Relaxed structures: Al on Ga2AsP(001)

The contact is strained to fit the semiconductor's face, in one or more orientations, and the learned potential PET-MAD chose the terminations. DFT then relaxed each cell, with the semiconductor's middle held.

A periodic cell with two interfaces (Al48As22Ga36P20), relaxed in r2SCAN:
126
Lattice="7.8608 0 0 0 7.8615 0 -0.019 -1.9616 41.1441" pbc="T T T"
As 0 1.965 1.39
As 3.93 1.965 1.39
As 0 5.896 1.39
As 3.93 5.896 1.39
Ga 1.965 1.965 2.83
Ga 5.896 1.965 2.83
Ga 1.965 5.896 2.83
Ga 5.896 5.896 2.83
P 1.965 0 4.172
P 5.896 0 4.172
P 1.965 3.931 4.172
P 5.896 3.931 4.172
Ga 0 0 5.513
Ga 3.93 0 5.513
Ga 0 3.931 5.513
Ga 3.93 3.931 5.513
As -0.001 1.966 6.951
As 3.93 1.965 6.951
As -0.001 5.896 6.951
As 3.93 5.896 6.951
Ga 1.964 1.966 8.389
Ga 5.894 1.966 8.391
Ga 1.964 5.897 8.389
Ga 5.894 5.897 8.391
P 1.962 0.001 9.729
P 5.896 0.001 9.73
P 1.963 3.932 9.727
P 5.891 3.932 9.731
Ga 0 0.001 11.076
Ga 3.928 0.001 11.069
Ga 0 3.933 11.068
Ga 3.924 3.933 11.073
As -0.004 1.971 12.536
As 3.925 1.963 12.535
As -0.004 5.894 12.536
As 3.925 5.901 12.535
Al 1.96 1.991 14.045
Al 5.889 1.986 14.041
Al 1.96 5.872 14.046
Al 5.889 5.878 14.042
Al 5.872 0.002 15.927
Al 1.96 3.933 15.95
Al 5.89 3.933 15.949
Al 1.966 0.002 15.97
Al 3.93 1.973 16.072
Al 7.842 1.963 16.076
Al 3.93 5.892 16.073
Al 7.842 5.902 16.076
Al -0.005 3.932 18.035
Al 3.925 3.932 18.029
Al -0.008 0.001 18.078
Al 3.932 0.001 18.101
Al 1.971 1.968 18.123
Al 5.884 1.972 18.11
Al 1.971 5.896 18.123
Al 5.883 5.892 18.111
Al 1.975 3.933 20.046
Al 1.957 0.003 20.148
Al 5.898 0.003 20.098
Al -0.007 1.981 20.073
Al 3.93 1.972 20.08
Al 5.875 3.933 20.081
Al -0.007 5.886 20.073
Al 3.93 5.896 20.081
Al 3.976 0.003 22.114
Al 7.81 0.003 22.15
Al 3.933 3.934 22.141
Al 7.842 3.934 22.127
Al 5.885 1.95 22.228
Al 1.964 2.009 22.243
Al 1.963 5.859 22.243
Al 5.885 5.918 22.229
Al 1.97 0.004 24.055
Al 3.985 1.967 24.202
Al 7.797 1.963 24.247
Al 3.985 5.902 24.203
Al 7.797 5.905 24.248
Al 1.836 3.935 24.368
Al 5.977 3.934 24.371
As 3.906 0.003 25.873
As 7.847 0.003 25.873
Al 3.915 3.934 26.002
Al 1.382 3.933 27.192
Al 6.449 3.933 27.176
Al 1.938 0.002 27.39
Al 5.887 0.003 27.382
P 1.917 2.023 28.605
P 5.91 2.022 28.592
P 1.917 5.844 28.606
P 5.909 5.844 28.593
Ga 3.912 2.008 29.926
Ga 3.912 5.858 29.926
Ga 7.844 1.947 29.996
Ga 7.843 5.92 29.996
As 3.913 0.003 31.348
As 7.842 0.003 31.444
As 3.915 3.933 31.41
As 7.837 3.933 31.411
Ga 1.97 0.003 32.839
Ga 5.854 0.003 32.84
Ga 1.943 3.934 32.847
Ga 5.879 3.934 32.853
P 1.952 1.967 34.188
P 5.871 1.966 34.19
P 1.952 5.901 34.188
P 5.871 5.902 34.19
Ga 3.911 1.969 35.534
Ga 7.842 1.969 35.534
Ga 3.911 5.9 35.534
Ga 7.842 5.9 35.534
As 3.911 0.004 36.973
As 7.842 0.004 36.973
As 3.911 3.934 36.973
As 7.842 3.934 36.973
Ga 1.946 0.004 38.413
Ga 5.877 0.004 38.413
Ga 1.946 3.934 38.413
Ga 5.877 3.934 38.413
P 1.946 1.969 39.754
P 5.877 1.969 39.754
P 1.946 5.9 39.754
P 5.877 5.9 39.754
Ga -0.019 1.969 41.096
Ga 3.911 1.969 41.096
Ga -0.019 5.9 41.096
Ga 3.911 5.9 41.096

A periodic cell with two interfaces (Al36As18Ga27P15), relaxed in r2SCAN:
96
Lattice="3.9304 3.9307 0 -7.8608 3.9307 0 2.224 1.4621 42.3926" pbc="T T T"
As 0 1.965 1.39
As -3.93 5.896 1.39
As 0 5.896 1.39
Ga -1.965 1.965 2.83
Ga 1.965 1.965 2.83
Ga -1.965 5.896 2.83
P -5.896 3.931 4.172
P -1.965 3.931 4.172
P 1.965 3.931 4.172
Ga -3.93 3.931 5.513
Ga 0 3.931 5.513
Ga 3.93 3.931 5.513
As -3.931 5.898 6.948
As 0.013 1.964 6.955
As 0 5.899 6.95
Ga -1.96 1.961 8.382
Ga 1.979 1.968 8.405
Ga -1.97 5.908 8.387
P -5.887 3.93 9.75
P -1.954 3.934 9.711
P 1.967 3.941 9.743
Ga -3.898 3.908 11.067
Ga -0.014 3.941 11.077
Ga 3.934 3.97 11.096
As -3.923 5.891 12.459
As -0.03 2.023 12.58
As 0.086 5.877 12.564
Al 1.997 2.026 13.941
Al -1.945 5.895 13.879
Al 1.988 5.756 14.147
As -2.302 7.87 15.28
Al -2.296 4.1 15.647
Al 3.125 3.654 15.725
Al -4.653 4.985 16.852
Al 1.975 5.746 16.895
Al 0.024 3.816 16.995
Al 0.465 1.319 18.21
Al 2.465 3.274 18.302
Al -2.43 4.284 18.313
Al -0.435 6.212 18.306
Al -4.931 4.744 19.586
Al -2.928 6.703 19.631
Al 0.019 3.78 19.738
Al 1.994 5.749 19.673
Al 0.527 1.287 21.047
Al 2.494 3.218 21.05
Al -2.479 4.255 21.077
Al -0.494 6.216 21.13
Al 2.017 5.702 22.447
Al 0.063 3.731 22.494
Al -4.954 4.725 22.502
Al -2.945 6.697 22.494
Al -2.515 4.174 23.739
Al 0.501 1.319 23.889
Al 2.519 3.284 23.85
Al -0.467 6.068 23.919
Al -4.781 4.939 25.236
Al 2.009 5.675 25.241
Al 0.069 3.71 25.297
Al -2.175 5.415 26.001
Al 2.353 3.307 26.572
As -1.735 7.507 27.123
As -1.798 3.297 27.243
Al 0.363 3.375 28.405
Al -3.779 7.416 28.496
Al 0.153 7.326 28.643
P 0.257 5.31 29.853
P -3.681 5.428 29.86
P 4.197 5.413 29.866
Ga -5.635 5.392 31.221
Ga -1.713 5.364 31.209
Ga 2.222 5.403 31.205
As -1.699 7.344 32.643
As -1.719 3.418 32.664
As 2.225 3.433 32.651
Ga 0.26 3.426 34.09
Ga -3.668 7.354 34.085
Ga 0.251 7.354 34.101
P -3.672 5.393 35.438
P 0.256 5.389 35.44
P 4.192 5.389 35.434
Ga -5.637 5.393 36.783
Ga -1.706 5.393 36.783
Ga 2.224 5.393 36.783
As -1.706 3.427 38.222
As 2.224 3.428 38.222
As -1.706 7.358 38.222
Ga 0.259 3.428 39.661
Ga -3.672 7.358 39.661
Ga 0.259 7.358 39.661
P -3.672 5.393 41.003
P 0.259 5.393 41.003
P 4.189 5.393 41.003
Ga 2.224 1.462 42.344
Ga -1.706 5.393 42.344
Ga 2.224 5.393 42.344

A periodic cell with two interfaces (Al60As25Ga45P27), relaxed in r2SCAN:
157
Lattice="-7.8608 3.9307 0 -3.9304 -7.8615 0 -3.0347 0.6808 40.7548" pbc="T T T"
As -7.861 -5.896 1.39
As -3.93 -5.896 1.39
As -7.861 -1.965 1.39
As -3.93 -1.965 1.39
As -7.861 1.965 1.39
Ga -5.896 -5.896 2.83
Ga -9.826 -1.965 2.83
Ga -5.896 -1.965 2.83
Ga -1.965 -1.965 2.83
Ga -5.896 1.965 2.83
P -9.826 -3.931 4.172
P -5.896 -3.931 4.172
P -9.826 0 4.172
P -5.896 0 4.172
P -1.965 0 4.172
Ga -11.791 -3.931 5.513
Ga -7.861 -3.931 5.513
Ga -3.93 -3.931 5.513
Ga -7.861 0 5.513
Ga -3.93 0 5.513
As -7.857 -5.892 6.958
As -3.938 -5.897 6.95
As -7.872 -1.962 6.955
As -3.939 -1.961 6.951
As -7.851 1.965 6.954
Ga -5.894 -5.884 8.405
Ga -9.843 -1.97 8.394
Ga -1.965 -1.965 8.377
Ga -5.908 -1.946 8.392
Ga -5.886 1.974 8.405
P -9.899 0.001 9.723
P -5.92 0.011 9.742
P -1.936 -0.005 9.714
P -9.786 -3.918 9.76
P -5.896 -3.9 9.753
Ga -7.949 -0.001 11.029
Ga -3.906 -0.025 11.031
Ga -11.754 -3.914 11.075
Ga -7.822 -3.902 11.139
Ga -3.973 -3.877 11.144
As -7.81 -5.947 12.488
As -7.954 1.947 12.48
As -11.813 -1.944 12.551
As -7.825 -1.881 12.585
As -3.954 -1.892 12.625
Al -5.926 1.506 13.768
Al -5.898 -6.37 13.973
Al -9.825 -1.989 13.978
Al -1.958 -1.453 14.024
Al -5.911 -1.272 14.042
P -9.86 -4.214 14.717
Al -2.34 0.086 16.242
Al -5.053 0.398 16.238
Al -5.79 -5.065 16.333
Al -7.831 0.865 16.343
Al -2.693 -2.627 16.354
Al -5.454 -2.35 16.424
Al -8.186 -1.815 16.388
Al -10.916 -1.388 16.409
Al -8.474 -4.668 16.509
Al -11.404 -4.27 16.46
Al -7.377 -6.245 18.41
Al -4.268 -3.864 18.43
Al -7.011 -3.447 18.402
Al -9.765 -3.039 18.402
Al -12.515 -2.656 18.353
Al -3.864 -1.094 18.375
Al -6.614 -0.687 18.4
Al -9.366 -0.284 18.407
Al -6.201 2.029 18.37
Al -8.999 2.423 18.385
Al -5.83 -5.055 20.42
Al -8.605 -4.652 20.437
Al -11.339 -4.265 20.411
Al -5.438 -2.278 20.436
Al -8.197 -1.884 20.405
Al -10.951 -1.512 20.434
Al -2.29 0.067 20.398
Al -5.061 0.472 20.438
Al -7.788 0.876 20.413
Al -10.539 1.254 20.409
Al -7.037 -3.471 22.439
Al -12.497 -2.654 22.431
Al -3.883 -1.101 22.425
Al -6.642 -0.709 22.422
Al -9.367 -0.348 22.423
Al -6.232 2.055 22.446
Al -8.963 2.446 22.448
Al -7.424 -6.216 22.451
Al -4.294 -3.881 22.481
Al -9.782 -3.066 22.48
Al -2.256 0.177 24.341
Al -10.552 1.133 24.341
Al -5.566 -2.23 24.433
Al -5.11 0.466 24.435
Al -7.779 0.825 24.43
Al -5.822 -4.992 24.519
Al -8.538 -4.692 24.463
Al -8.259 -1.903 24.484
Al -11.254 -4.29 24.614
Al -10.976 -1.564 24.612
P -10.565 2.665 26.088
Al -9.581 -5.226 26.838
Al -12.375 -1.305 26.905
Al -9.451 -1.32 26.871
Al -4.93 -1.295 26.875
Al -8.451 2.618 27.091
P -9.002 -3.288 28.172
P -4.995 -3.274 28.201
P -5.077 0.696 28.172
P -12.793 -3.208 28.283
P -8.896 0.58 28.261
Ga -7.001 -3.295 29.509
Ga -3.054 0.711 29.514
Ga -6.962 0.578 29.624
Ga -10.89 0.705 29.58
Ga -10.869 -3.228 29.658
As -6.985 -5.221 30.998
As -6.959 -1.369 31.035
As -6.971 2.606 31.017
As -10.9 2.681 30.99
As -10.884 -1.251 31.054
Ga -8.936 2.65 32.448
Ga -8.94 -5.23 32.456
Ga -12.872 -1.286 32.451
Ga -8.923 -1.286 32.479
Ga -4.988 -1.304 32.456
P -12.864 -3.25 33.797
P -8.933 -3.261 33.804
P -4.998 -3.258 33.805
P -8.929 0.688 33.803
P -5 0.668 33.799
Ga -10.895 -3.25 35.145
Ga -6.965 -3.25 35.145
Ga -10.895 0.681 35.145
Ga -6.965 0.681 35.145
Ga -3.035 0.681 35.145
As -6.965 -5.215 36.584
As -10.895 -1.285 36.584
As -6.965 -1.285 36.584
As -10.895 2.646 36.584
As -6.965 2.646 36.584
Ga -8.93 -5.215 38.024
Ga -12.861 -1.285 38.024
Ga -8.93 -1.285 38.024
Ga -5 -1.285 38.024
Ga -8.93 2.646 38.024
P -12.861 -3.25 39.365
P -8.93 -3.25 39.365
P -5 -3.25 39.365
P -8.93 0.681 39.365
P -5 0.681 39.365
Ga -10.895 -3.25 40.706
Ga -6.965 -3.25 40.706
Ga -10.895 0.681 40.706
Ga -6.965 0.681 40.706
Ga -3.035 0.681 40.706

A periodic cell with two interfaces (Al55As27Ga45P27), relaxed in r2SCAN:
154
Lattice="-7.8608 3.9307 0 -3.9304 -7.8615 0 1.9785 -0.7596 40.6393" pbc="T T T"
As -3.93 -5.896 1.39
As -7.861 -1.965 1.39
As -3.93 -1.965 1.39
As -7.861 1.965 1.39
As -3.93 1.965 1.39
Ga -5.896 -5.896 2.83
Ga -9.826 -1.965 2.83
Ga -5.896 -1.965 2.83
Ga -1.965 -1.965 2.83
Ga -5.896 1.965 2.83
P -9.826 -3.931 4.172
P -5.896 -3.931 4.172
P -1.965 -3.931 4.172
P -5.896 0 4.172
P -1.965 0 4.172
Ga -7.861 -3.931 5.513
Ga -3.93 -3.931 5.513
Ga -7.861 0 5.513
Ga -3.93 0 5.513
Ga 0 0 5.513
As -7.865 1.965 6.949
As -3.934 -5.894 6.951
As -7.853 -1.969 6.954
As -3.929 -1.966 6.955
As -3.935 1.966 6.953
Ga -5.901 -5.89 8.393
Ga -9.825 -1.972 8.382
Ga -5.888 -1.977 8.403
Ga -1.964 -1.967 8.395
Ga -5.905 1.965 8.391
P -9.844 -3.931 9.733
P -1.954 -3.942 9.724
P -5.894 0 9.733
P -1.958 0.007 9.733
P -5.902 -3.941 9.757
Ga -3.905 -3.964 11.074
Ga -7.894 -3.924 11.084
Ga -7.854 -0.011 11.077
Ga -3.923 0.017 11.065
Ga -0.01 0.011 11.097
As -3.926 -1.976 12.465
As -7.866 1.954 12.525
As -3.956 1.985 12.541
As -3.909 -5.905 12.595
As -7.912 -1.964 12.555
Al -5.887 -2.078 13.909
Al -5.922 -5.764 14.008
Al -1.985 -2.043 13.952
Al -5.936 1.935 14.031
Al -9.817 -1.981 14.132
P -5.921 -0.099 15.244
As -2.044 -0.015 15.408
Al -8.664 -4.2 15.634
Al -2.679 -3.79 15.804
Al -5.961 -3.758 15.949
Al -4.181 -1.568 16.279
Al -4.45 -5.849 16.39
Al 0.314 -0.79 16.385
Al -7.9 0.299 16.576
Al -4.251 1.231 16.662
Al -9.526 -2.099 16.824
Al -8.944 -4.364 18.431
Al -6.266 -5.634 18.488
Al -2.461 -4.11 18.533
Al -5.049 -2.972 18.463
Al -3.764 -6.995 18.634
Al -1.073 -1.686 18.554
Al -7.554 -1.589 18.582
Al -6.263 0.963 18.643
Al -3.687 -0.424 18.673
Al -4.354 -4.927 20.416
Al -6.987 -3.677 20.374
Al -9.628 -2.293 20.376
Al -7.001 2.9 20.428
Al -5.649 -1.001 20.506
Al -8.338 0.315 20.508
Al -1.756 0.288 20.503
Al -4.275 1.586 20.548
Al -3.051 -2.307 20.557
Al -9.086 -4.25 22.324
Al -5.024 -3.028 22.305
Al -7.664 -1.715 22.331
Al -6.332 1.003 22.281
Al -3.741 -6.863 22.39
Al -6.222 -5.594 22.387
Al -1.005 -1.619 22.415
Al -2.451 -4.31 22.528
Al -3.662 -0.417 22.556
Al -7.19 -3.682 24.119
Al -4.314 1.715 24.111
Al -5.698 -0.975 24.225
Al -8.188 0.181 24.207
Al 0.803 -0.913 24.364
Al -4.418 -4.784 24.451
Al -1.807 -6.3 24.589
Al -1.856 0.583 24.633
Al -2.421 -2.21 24.689
P -5.731 -2.794 25.759
As -6.047 1.062 25.788
Al -3.835 -6.65 26.491
Al -7.947 -2.717 26.722
Al -3.688 1.166 26.742
Al -0.484 -2.74 26.8
Al -3.681 -2.738 26.954
P -0.066 -0.712 28.029
P -3.874 -4.796 28.112
P -7.849 -4.705 28.063
P -7.956 -0.771 28.127
P -3.892 -0.728 28.183
Ga -5.876 -4.677 29.425
Ga -5.93 -0.737 29.433
Ga -5.924 3.117 29.383
Ga -1.984 -4.762 29.533
Ga -1.934 -0.715 29.512
As -1.965 -6.738 30.91
As -5.883 -6.615 30.925
As -5.886 -2.715 30.872
As -1.955 -2.733 30.901
As -5.911 1.206 30.891
Ga -7.846 -2.748 32.329
Ga -3.923 -2.713 32.329
Ga -0.002 -2.734 32.347
Ga -3.933 1.21 32.332
Ga -3.919 -6.66 32.357
P -7.848 -4.697 33.689
P -3.915 -4.681 33.682
P -7.849 -0.776 33.679
P -3.922 -0.754 33.681
P 0.008 -0.767 33.692
Ga -9.813 -4.69 35.03
Ga -5.882 -4.69 35.03
Ga -1.952 -4.69 35.03
Ga -5.882 -0.76 35.03
Ga -1.952 -0.76 35.03
As -5.882 -6.656 36.468
As -1.952 -6.656 36.468
As -5.882 -2.725 36.468
As -1.952 -2.725 36.468
As -5.882 1.206 36.468
Ga -3.917 -6.656 37.908
Ga -7.848 -2.725 37.908
Ga -3.917 -2.725 37.908
Ga 0.013 -2.725 37.908
Ga -3.917 1.206 37.908
P -7.848 -4.69 39.25
P -3.917 -4.69 39.25
P -7.847 -0.76 39.25
P -3.917 -0.76 39.25
P 0.013 -0.76 39.25
Ga -5.882 -4.69 40.591
Ga -1.952 -4.69 40.591
Ga -5.882 -0.76 40.591
Ga -1.952 -0.76 40.591
Ga -5.882 3.171 40.591
